Relaxed surfaces of MgCuZn (Imma)

Miller indices refer to the conventional cell with roughly a = 5.0 Å, b = 5.1 Å, c = 7.1 Å. A slab's termination, or an adsorbate's site, needn't be the most stable one. Unless it was free, the lattice is the bulk crystal's, which may come from another functional.

A (211) slab with CO added as an adsorbate (CCu16Mg16OZn16), relaxed in r2SCAN with the first 25 atoms held:
50
Lattice="8.6669 0 0 2.7724 9.6174 0 0 0 22.8694" pbc="T T F"
Cu 7.19 1.766 6.273
Mg 2.793 0.415 6.767
Mg 4.189 5.25 6.786
Zn 0.775 2.417 6.873
Zn 4.971 2.362 6.873
Zn 6.391 7.136 6.967
Zn 2.121 7.187 6.973
Cu 0.038 0.059 7.09
Mg 7.222 4.382 7.144
Cu 1.464 4.885 7.163
Mg 8.595 9.211 7.176
Cu 2.875 3.032 8.031
Cu 4.263 7.893 8.062
Mg 8.571 6.547 8.85
Mg 7.189 1.745 8.904
Cu 4.333 1.309 9.13
Zn 5.037 3.697 9.08
Zn 9.342 3.686 9.11
Cu 5.715 6.109 9.145
Zn 6.46 8.52 9.088
Zn 10.721 8.539 9.109
Mg 1.473 0.883 9.404
Mg 2.85 5.688 9.435
Cu 7.187 4.351 10.171
Cu 8.585 9.176 10.198
Mg 4.258 7.833 10.936
Mg 2.869 3.026 10.96
Cu 8.678 2.6 11.223
Cu 10.069 7.416 11.227
Zn 3.654 0.216 11.258
Zn 7.977 0.202 11.289
Zn 5.056 5.007 11.256
Zn 9.312 5.01 11.291
Mg 7.209 6.985 11.538
Mg 5.825 2.158 11.559
Cu 2.853 5.63 12.31
Cu 1.466 0.894 12.356
Mg 7.174 4.329 13.203
Cu 5.652 8.649 13.218
Mg 8.562 9.154 13.234
Cu 4.324 3.858 13.274
Zn 4.988 6.35 13.396
Zn 9.393 6.392 13.418
Zn 3.596 1.495 13.47
Zn 8.003 1.553 13.461
Mg 1.55 3.493 13.585
Mg 2.925 8.274 13.589
Cu 5.812 2.165 14.291
C 5.862 2.149 16.119
O 5.922 2.12 17.258
